Relaxed structures from a DFT study of interstitial N at the metastable form of the coincidence interface of NiAl(110) with N-terminated wurtzite AlN(000-1)

They can include metastable forms and reference structures, such as a clean host or a free molecule. Learned potentials proposed many of the starting structures, and made any amorphous part.

A slab (Al98N45Ni54, net moment 6.8 μB), relaxed in r2SCAN with the first 38 atoms held:
197
Lattice="0 8.0993 0 -11.4542 0 0 0 0 35.63" pbc="T T F"
N -9.821 0.411 13.834
N -4.625 1.876 13.835
N -7.736 2.589 13.781
N -10.871 3.323 13.76
N -2.55 4.084 13.802
N -5.661 4.83 13.828
N -8.753 5.549 13.825
N -0.423 6.28 13.809
N -3.589 7.029 13.772
N -6.723 7.764 13.758
N -1.492 1.144 13.863
Al -2.197 5.852 14.303
Al -3.248 0.661 14.429
Al -6.376 1.395 14.372
Al -9.485 2.189 14.405
Al -10.5 5.042 14.375
Al -5.342 6.616 14.374
Al -1.157 2.929 14.454
Al -4.289 3.638 14.496
Al -7.391 4.315 14.469
Al -8.442 7.317 14.474
Al -0.1 8.026 14.504
Ni -9.312 3.598 16.742
Ni -6.408 7.71 16.663
Ni -3.569 7.716 16.778
Al -7.868 1.613 16.922
Al -4.984 1.639 16.898
Al -2.144 1.629 16.937
Ni -6.478 3.649 16.888
Ni -0.73 3.635 16.87
Ni -3.63 3.664 16.94
Ni -9.245 7.667 16.92
Al -10.753 1.602 16.951
Al -10.72 5.675 17.004
Al -7.865 5.667 16.959
Al -5.024 5.658 16.972
Al -2.141 5.668 17.018
Ni -0.677 7.699 16.954
N -6.367 1.45 6.546
N -4.283 3.671 6.541
N -10.532 5.139 6.515
N -0.119 8.079 6.5
N -3.243 0.728 6.624
N -9.49 2.199 6.629
N -1.165 2.923 6.631
N -7.407 4.399 6.619
N -2.197 5.879 6.639
N -5.324 6.611 6.551
N -8.446 7.353 6.626
Al -9.891 0.412 6.948
Al -1.443 1.11 6.947
Al -4.662 1.941 6.921
Al -5.61 4.864 6.919
Al -0.391 6.337 6.904
Al -6.646 7.802 6.928
Al -7.696 2.594 6.962
Al -10.859 3.439 6.965
Al -2.588 4.093 6.974
Al -8.841 5.564 6.952
Al -3.629 7.044 6.976
N -9.813 0.405 8.892
N -1.506 1.153 8.892
N -4.601 1.864 8.894
N -7.755 2.628 8.901
N -10.869 3.333 8.91
N -2.522 4.093 8.912
N -5.671 4.809 8.892
N -8.769 5.562 8.896
N -0.459 6.295 8.902
N -3.558 7.034 8.92
N -6.716 7.764 8.903
Al -3.238 0.702 9.441
Al -6.358 1.427 9.38
Al -9.488 2.158 9.433
Al -1.162 2.898 9.439
Al -4.287 3.632 9.395
Al -7.402 4.382 9.434
Al -10.53 5.114 9.389
Al -2.183 5.85 9.441
Al -5.333 6.575 9.38
Al -8.447 7.32 9.431
Al -0.121 8.058 9.394
N -6.363 1.452 11.325
N -9.49 2.177 11.346
N -4.291 3.659 11.337
N -10.521 5.129 11.338
N -5.331 6.599 11.326
N -8.465 7.338 11.348
N -0.123 8.086 11.344
N -3.239 0.723 11.365
N -1.17 2.917 11.353
N -7.407 4.394 11.354
N -2.197 5.866 11.37
Al -6.712 7.788 11.837
Al -9.833 0.425 11.903
Al -1.493 1.164 11.92
Al -4.625 1.907 11.886
Al -7.742 2.629 11.862
Al -10.872 3.365 11.854
Al -2.551 4.099 11.882
Al -5.661 4.844 11.889
Al -8.776 5.579 11.894
Al -0.437 6.321 11.871
Al -3.59 7.057 11.851
Ni -9.286 1.588 18.947
Ni -6.434 1.634 18.947
Al -10.716 3.633 18.894
Al -7.885 3.632 18.892
Al -5.026 3.645 18.933
Al -2.145 3.647 18.928
Al -10.715 7.688 18.94
Al -7.834 7.69 18.89
Al -5.022 7.704 18.85
Al -2.168 7.7 18.911
Ni -3.594 1.637 18.976
Ni -0.719 1.615 18.973
Ni -9.269 5.662 18.992
Ni -6.447 5.653 19
Ni -3.607 5.677 18.973
Ni -0.699 5.671 18.978
Ni -9.293 3.635 20.931
Ni -0.701 3.641 20.941
Ni -6.433 7.695 20.922
Ni -3.597 7.698 20.928
Al -10.724 1.617 20.961
Al -7.866 1.616 20.96
Al -5.017 1.621 20.964
Al -2.151 1.62 20.971
Ni -6.45 3.645 20.973
Ni -3.586 3.648 20.975
Al -10.726 5.664 20.984
Al -7.869 5.667 20.994
Al -5.012 5.672 20.988
Al -2.147 5.67 20.979
Ni -9.283 7.687 20.966
Ni -0.714 7.696 20.957
Ni -9.295 1.618 22.972
Ni -6.441 1.632 22.969
Ni -3.597 1.625 22.979
Ni -0.701 1.614 22.97
Al -10.712 3.647 22.993
Al -7.888 3.648 22.998
Al -5.03 3.645 23.007
Al -2.125 3.643 22.986
Ni -9.3 5.702 23.015
Ni -6.442 5.656 23.002
Ni -3.58 5.655 23.003
Ni -0.704 5.67 23.007
Al -10.724 7.699 22.989
Al -7.85 7.7 22.994
Al -5.022 7.69 22.988
Al -2.16 7.69 22.975
Al -10.723 1.619 24.993
Al -7.852 1.617 24.975
Al -5.032 1.62 25.009
Al -2.151 1.619 24.955
Ni -3.58 3.638 24.991
Ni -0.656 3.632 25.047
Al -10.731 5.671 25.014
Al -7.861 5.673 25.006
Al -5.021 5.663 25.02
Al -2.138 5.665 25.01
Ni -3.609 7.689 25.019
Ni -0.711 7.697 24.997
Ni -6.511 3.641 25.082
Ni -9.273 3.662 25.086
Ni -9.265 7.701 25.057
Ni -6.441 7.686 25.076
Ni -9.228 1.44 26.886
Ni -9.296 5.679 26.936
Ni -6.475 1.65 27.009
Ni -3.552 1.608 26.966
Ni -0.782 1.626 26.957
Al -4.985 3.634 26.986
Al -2.172 3.666 26.983
Ni -6.446 5.616 27.014
Ni -3.588 5.706 27.017
Al -10.723 7.692 27.043
Al -2.141 7.685 26.973
Ni -0.683 5.671 27.053
Al -5.067 7.721 27.11
Al -10.696 3.64 27.156
Al -7.833 7.626 27.218
Al -8.019 3.57 27.519
N -9.461 2.666 28.344
Ni -3.558 3.729 28.938
Ni -0.915 3.735 28.908
Ni -6.148 3.797 28.946
Ni -7.941 5.631 28.896
Ni -3.494 7.764 28.901
Ni -0.771 7.774 28.901
Al -10.847 1.666 29.008
Al -4.979 1.669 29.016
Al -10.613 5.823 29.026
Al -5.008 5.827 29.103
Al -2.179 1.69 29.163
Al -2.147 5.763 29.164

A slab (Al98N45Ni54, net moment 6.8 μB), relaxed in r2SCAN with the first 38 atoms held:
197
Lattice="0 8.0993 0 -11.4542 0 0 0 0 35.63" pbc="T T F"
N -9.821 0.411 13.834
N -4.625 1.876 13.835
N -7.736 2.589 13.781
N -10.871 3.323 13.76
N -2.55 4.084 13.802
N -5.661 4.83 13.828
N -8.753 5.549 13.825
N -0.423 6.28 13.809
N -3.589 7.029 13.772
N -6.723 7.764 13.758
N -1.492 1.144 13.863
Al -2.197 5.852 14.303
Al -3.248 0.661 14.429
Al -6.376 1.395 14.372
Al -9.485 2.189 14.405
Al -10.5 5.042 14.375
Al -5.342 6.616 14.374
Al -1.157 2.929 14.454
Al -4.289 3.638 14.496
Al -7.391 4.315 14.469
Al -8.442 7.317 14.474
Al -0.1 8.026 14.504
Ni -9.312 3.598 16.742
Ni -6.408 7.71 16.663
Ni -3.569 7.716 16.778
Al -7.868 1.613 16.922
Al -4.984 1.639 16.898
Al -2.144 1.629 16.937
Ni -6.478 3.649 16.888
Ni -0.73 3.635 16.87
Ni -3.63 3.664 16.94
Ni -9.245 7.667 16.92
Al -10.753 1.602 16.951
Al -10.72 5.675 17.004
Al -7.865 5.667 16.959
Al -5.024 5.658 16.972
Al -2.141 5.668 17.018
Ni -0.677 7.699 16.954
N -6.367 1.45 6.546
N -4.283 3.671 6.541
N -10.532 5.139 6.515
N -0.119 8.079 6.5
N -3.243 0.728 6.624
N -9.49 2.199 6.629
N -1.164 2.924 6.631
N -7.407 4.399 6.618
N -2.197 5.879 6.639
N -5.324 6.611 6.552
N -8.446 7.353 6.626
Al -9.89 0.412 6.948
Al -1.443 1.11 6.947
Al -4.662 1.942 6.921
Al -5.611 4.864 6.918
Al -0.391 6.337 6.904
Al -6.646 7.802 6.928
Al -7.696 2.594 6.961
Al -10.859 3.439 6.965
Al -2.588 4.093 6.974
Al -8.842 5.564 6.952
Al -3.629 7.044 6.976
N -9.813 0.405 8.892
N -1.506 1.153 8.892
N -4.601 1.864 8.894
N -7.755 2.628 8.901
N -10.869 3.333 8.91
N -2.522 4.093 8.911
N -5.671 4.809 8.892
N -8.77 5.562 8.895
N -0.459 6.295 8.902
N -3.558 7.034 8.92
N -6.716 7.764 8.903
Al -3.238 0.702 9.441
Al -6.358 1.428 9.38
Al -9.488 2.158 9.433
Al -1.162 2.898 9.439
Al -4.287 3.632 9.395
Al -7.402 4.382 9.434
Al -10.53 5.114 9.389
Al -2.183 5.85 9.442
Al -5.333 6.575 9.38
Al -8.447 7.32 9.431
Al -0.121 8.058 9.394
N -6.363 1.452 11.326
N -9.49 2.177 11.346
N -4.291 3.659 11.337
N -10.521 5.129 11.338
N -5.331 6.599 11.326
N -8.465 7.338 11.348
N -0.123 8.086 11.344
N -3.239 0.723 11.365
N -1.17 2.917 11.353
N -7.407 4.394 11.354
N -2.197 5.866 11.37
Al -6.712 7.788 11.837
Al -9.833 0.425 11.903
Al -1.493 1.164 11.92
Al -4.625 1.906 11.886
Al -7.742 2.629 11.862
Al -10.872 3.365 11.854
Al -2.551 4.099 11.882
Al -5.661 4.844 11.888
Al -8.776 5.579 11.894
Al -0.437 6.321 11.871
Al -3.59 7.057 11.851
Ni -6.432 1.637 18.947
Al -10.716 3.633 18.89
Al -7.884 3.634 18.891
Al -5.026 3.647 18.931
Al -2.145 3.647 18.925
Al -10.716 7.691 18.942
Al -7.833 7.693 18.891
Al -5.022 7.705 18.854
Al -2.168 7.7 18.915
Ni -9.284 1.592 18.951
Ni -3.596 1.636 18.975
Ni -0.721 1.615 18.977
Ni -9.268 5.667 18.992
Ni -6.447 5.657 18.996
Ni -3.607 5.677 18.973
Ni -0.698 5.671 18.975
Ni -9.294 3.64 20.924
Ni -0.702 3.643 20.933
Ni -6.434 7.701 20.926
Ni -3.597 7.701 20.937
Al -10.724 1.616 20.96
Al -7.863 1.618 20.963
Al -5.015 1.621 20.97
Al -2.151 1.619 20.973
Ni -3.584 3.646 20.966
Ni -6.445 3.65 20.97
Al -10.725 5.668 20.979
Al -7.864 5.669 20.991
Al -5.01 5.676 20.986
Al -2.15 5.674 20.976
Ni -9.279 7.69 20.971
Ni -0.713 7.694 20.967
Ni -9.298 1.61 22.971
Ni -6.441 1.626 22.98
Ni -3.59 1.618 22.989
Ni -0.697 1.608 22.972
Al -10.725 3.647 22.976
Al -7.886 3.637 22.986
Al -5.014 3.637 22.999
Al -2.129 3.646 22.968
Ni -6.437 5.635 23.003
Ni -9.297 5.673 23.002
Ni -3.583 5.669 23.004
Ni -0.708 5.686 22.993
Al -10.708 7.692 22.999
Al -7.854 7.689 23.003
Al -5.029 7.69 22.998
Al -2.161 7.694 22.994
Al -10.72 1.621 24.987
Al -7.882 1.617 24.978
Al -5.026 1.616 25.025
Al -2.144 1.613 24.965
Ni -6.482 3.621 25.047
Ni -3.548 3.642 24.986
Ni -9.307 3.659 25.047
Ni -0.695 3.65 25.007
Al -10.731 5.683 25.006
Al -7.855 5.667 25.001
Al -5.021 5.666 25.018
Al -2.137 5.682 25.003
Ni -0.674 7.703 25.01
Ni -9.234 7.7 25.11
Ni -6.466 7.675 25.081
Ni -3.641 7.704 25.058
Ni -0.727 1.624 26.941
Ni -9.29 5.727 26.943
Ni -9.318 1.624 26.953
Ni -3.505 1.58 27.007
Ni -6.565 1.805 26.957
Al -4.947 3.636 26.959
Al -2.147 3.657 27.003
Ni -6.441 5.621 26.992
Ni -3.577 5.704 27.017
Ni -0.687 5.671 27.029
Al -2.1 7.682 26.97
Al -10.709 3.65 27.081
Al -10.676 7.709 27.11
Al -7.97 3.684 27.197
Al -5.096 7.706 27.16
Al -7.842 7.692 27.474
N -6.415 0.463 28.334
Ni -3.572 3.574 28.937
Ni -0.79 3.63 28.909
Ni -6.201 3.743 28.868
Ni -8 5.439 28.884
Ni -3.401 7.653 28.895
Ni -0.754 7.657 28.921
Al -5.053 1.546 29.036
Al -10.809 1.616 28.952
Al -10.626 5.65 29.027
Al -4.949 5.677 29.082
Al -2.123 1.596 29.159
Al -2.127 5.617 29.16
